Relaxed structures: Pnma YF3(101) on P41212 TeO2(110)

1 cell of YF3(101) on 1 of TeO2(110), with [010] along [1-10]; the film is strained by −1.2% and −1.4% in the plane and +1.3% along its normal. The learned potential PET-MAD placed the film on the substrate, for up to three pairs of terminations. DFT then relaxed up to 6 Å on each side of the interface, with the rest of the substrate held and the rest of the film rigid, and the same atoms of each slab alone.

The strained slab of Pnma YF3(101) alone (72 F and 24 Y atoms), relaxed in r2SCAN+rVV10:
96
Lattice="6.7541 0 0 0 7.6001 0 0 0 35.84" pbc="T T F"
F 1.337 1.685 6.885
F 1.337 5.596 7.394
F 3.392 3.89 7.615
F 6.035 3.891 7.614
Y 1.336 7.575 8.213
Y 1.336 3.518 8.287
F 3.49 6.944 8.439
F 5.937 6.944 8.439
F 2.697 1.675 9.01
F 6.728 1.675 9.009
Y 4.713 4.973 8.976
Y 4.713 0.911 9.64
F 0.083 4.809 9.823
F 2.59 4.81 9.823
F 4.714 3.105 10.23
F 1.336 7.206 10.416
F 4.713 6.51 10.789
F 1.336 2.905 11.138
F 3.459 1.222 11.469
F 5.968 1.223 11.468
Y 1.336 5.044 11.712
Y 1.336 0.993 12.257
F 3.458 4.469 12.273
F 5.968 4.469 12.271
F 0.067 6.75 12.635
F 2.605 6.75 12.635
Y 4.713 2.655 12.732
Y 4.713 6.155 13.183
F 0.072 2.39 13.512
F 2.6 2.392 13.512
F 4.715 0.712 13.904
F 1.334 4.724 14.066
F 4.716 4.098 14.518
F 1.334 0.511 14.684
F 3.449 6.431 15.073
F 5.976 6.428 15.074
Y 1.336 2.668 15.4
F 3.448 2.059 15.922
F 5.978 2.059 15.921
Y 1.336 6.18 15.857
F 0.072 4.355 16.295
F 2.601 4.355 16.294
Y 4.713 0.233 16.358
Y 4.713 3.746 16.815
F 0.072 7.581 17.143
F 2.6 7.583 17.144
F 4.715 5.902 17.535
F 1.334 2.315 17.698
F 4.716 1.689 18.149
F 1.334 5.702 18.315
F 3.449 4.022 18.704
F 5.976 4.019 18.706
Y 1.336 0.259 19.031
Y 1.336 3.771 19.489
F 3.448 7.25 19.554
F 5.978 7.25 19.552
F 0.072 1.946 19.927
F 2.601 1.945 19.926
Y 4.713 5.424 19.99
Y 4.713 1.337 20.446
F 0.072 5.172 20.775
F 2.6 5.173 20.775
F 4.715 3.493 21.167
F 1.334 7.506 21.329
F 4.716 6.879 21.781
F 1.334 3.292 21.947
F 3.449 1.613 22.336
F 5.976 1.609 22.337
Y 1.336 5.45 22.663
Y 1.336 1.361 23.12
F 3.448 4.841 23.185
F 5.978 4.841 23.184
Y 4.713 3.009 23.593
F 0.082 7.131 23.58
F 2.593 7.132 23.577
Y 4.713 6.557 24.138
F 0.081 2.786 24.385
F 2.591 2.787 24.385
F 4.714 1.097 24.71
F 1.336 5.095 25.062
F 4.717 4.416 25.423
F 1.338 0.903 25.617
F 3.463 6.802 26.034
F 5.965 6.8 26.035
Y 1.336 3.094 26.22
F 3.357 2.33 26.848
F 6.068 2.331 26.844
Y 1.336 6.636 26.874
F 0.117 4.657 27.424
F 2.559 4.659 27.42
Y 4.713 0.493 27.577
Y 4.713 4.04 27.633
F 0.022 0.117 28.249
F 2.652 0.117 28.248
F 4.718 6.01 28.489
F 4.712 2.346 28.995

The interface (72 F, 48 O, 24 Te and 24 Y atoms), relaxed in r2SCAN+rVV10:
168
Lattice="6.7541 0 0 0 7.6001 0 0 0 57.6" pbc="T T F"
O 4.801 0.999 6.527
Te 0.072 0.448 6.99
Te 3.284 1.982 6.995
O 2.216 0.449 7.259
O 0.128 1.951 8.103
O 6.411 6.646 8.128
O 3.731 2.397 8.806
O 2.911 5.323 8.869
O 5.436 4.394 9.614
O 1.33 3.455 9.956
Te 3.364 4.003 10.032
Te 6.614 5.776 10.124
Te 0.114 2.041 10.23
Te 3.362 7.571 10.32
O 1.271 0.549 10.399
O 5.359 7.1 10.681
O 3.705 1.386 11.545
O 2.868 6.176 11.529
O 6.356 5.154 12.164
O 0.426 2.323 12.305
O 4.713 3.311 13.17
O 2.041 4.289 13.17
Te 0 3.8 13.423
Te 3.531 1.9 13.578
Te 3.223 5.7 13.578
Te 0 0 13.732
O 4.713 0.489 13.985
O 2.041 7.111 13.985
O 0.407 1.411 14.914
O 6.347 6.189 14.914
O 3.784 2.389 15.619
O 2.97 5.211 15.619
O 1.336 3.311 16.548
O 5.418 4.289 16.548
Te 3.377 3.8 16.8
Te 0.154 1.9 16.955
Te 6.6 5.7 16.955
Te 3.377 0 17.109
O 1.336 0.489 17.362
O 5.418 7.111 17.362
O 3.784 1.411 18.291
O 2.97 6.189 18.291
O 0.407 2.389 18.996
O 6.347 5.211 18.996
O 4.713 3.311 19.925
O 2.041 4.289 19.925
Te 0 3.8 20.178
Te 3.531 1.9 20.332
Te 3.223 5.7 20.332
Te 0 0 20.486
O 4.713 0.489 20.739
O 2.041 7.111 20.739
O 6.31 6.137 21.604
O 0.407 1.359 21.73
O 3.839 2.387 22.39
O 3.014 5.179 22.377
O 1.359 3.3 23.336
O 5.465 4.34 23.494
Te 3.375 3.779 23.596
Te 6.635 5.814 23.652
Te 0.109 1.938 23.772
Te 3.378 0.187 23.924
O 5.42 7.207 24.006
O 1.3 0.575 24.284
O 3.826 1.496 25.089
O 3.059 6.238 25.186
O 0.122 2.708 25.795
O 6.738 5.636 25.762
O 4.548 4.345 26.744
Te 6.542 4.17 26.873
Te 3.686 6.068 26.984
O 2.152 5.369 27.692
F 2.067 0.122 28.847
F 1.925 3.542 29.469
F 4.107 5.332 29.6
F 6.598 5.287 29.576
Y 1.956 5.688 30.04
Y 1.966 1.637 30.336
F 4.115 2.291 30.536
F 6.554 2.286 30.528
F 0.573 7.501 30.943
F 3.339 7.504 31.013
Y 5.34 4.257 31.097
Y 5.335 0.708 31.685
F 0.71 4.479 31.821
F 3.199 4.482 31.805
F 5.34 6.139 32.29
F 1.957 2.05 32.503
F 5.335 2.737 32.859
F 1.956 6.375 33.255
F 4.08 0.438 33.513
F 6.601 0.431 33.497
Y 1.956 4.246 33.721
Y 1.959 0.684 34.339
F 4.082 4.801 34.303
F 6.585 4.8 34.307
F 0.683 2.527 34.686
F 3.228 2.531 34.687
Y 5.335 6.613 34.789
Y 5.333 3.115 35.239
F 0.691 6.879 35.567
F 3.22 6.878 35.567
F 5.334 0.958 35.959
F 1.954 4.546 36.121
F 5.335 5.172 36.573
F 1.954 1.159 36.739
F 4.068 2.838 37.128
F 6.596 2.842 37.13
Y 1.956 6.602 37.455
Y 1.955 3.09 37.912
F 4.068 7.21 37.977
F 6.597 7.21 37.976
F 3.22 4.915 38.349
Y 5.333 1.437 38.413
F 0.691 4.915 38.35
Y 5.333 5.524 38.87
F 0.691 1.689 39.199
F 3.22 1.687 39.199
F 5.334 3.368 39.59
F 1.954 6.955 39.753
F 5.335 7.581 40.205
F 1.954 3.568 40.37
F 4.068 5.248 40.76
F 6.596 5.251 40.761
Y 1.956 1.411 41.086
Y 1.955 5.499 41.544
F 4.068 2.02 41.609
F 6.597 2.02 41.608
Y 5.333 3.846 42.045
F 0.691 7.324 41.982
F 3.22 7.324 41.981
Y 5.333 0.333 42.502
F 0.691 4.098 42.83
F 3.22 4.096 42.83
F 5.334 5.777 43.222
F 1.954 1.764 43.385
F 5.335 2.39 43.836
F 1.954 5.977 44.002
F 4.068 0.057 44.391
F 6.596 0.06 44.393
Y 1.956 3.82 44.718
Y 1.955 0.308 45.175
F 4.068 4.429 45.241
F 6.597 4.429 45.239
F 0.701 2.139 45.636
F 3.212 2.138 45.633
Y 5.333 6.261 45.649
Y 5.333 2.713 46.193
F 0.701 6.484 46.441
F 3.211 6.482 46.44
F 5.334 0.573 46.765
F 1.956 4.175 47.118
F 5.336 4.854 47.478
F 1.957 0.766 47.673
F 4.082 2.468 48.09
F 6.585 2.47 48.09
Y 1.955 6.176 48.275
Y 1.955 2.634 48.929
F 3.976 6.939 48.903
F 6.688 6.939 48.9
F 0.736 4.613 49.479
F 3.178 4.611 49.475
Y 5.333 1.177 49.633
Y 5.333 5.23 49.688
F 0.642 1.552 50.304
F 3.271 1.552 50.304
F 5.337 3.26 50.544
F 5.331 6.924 51.05
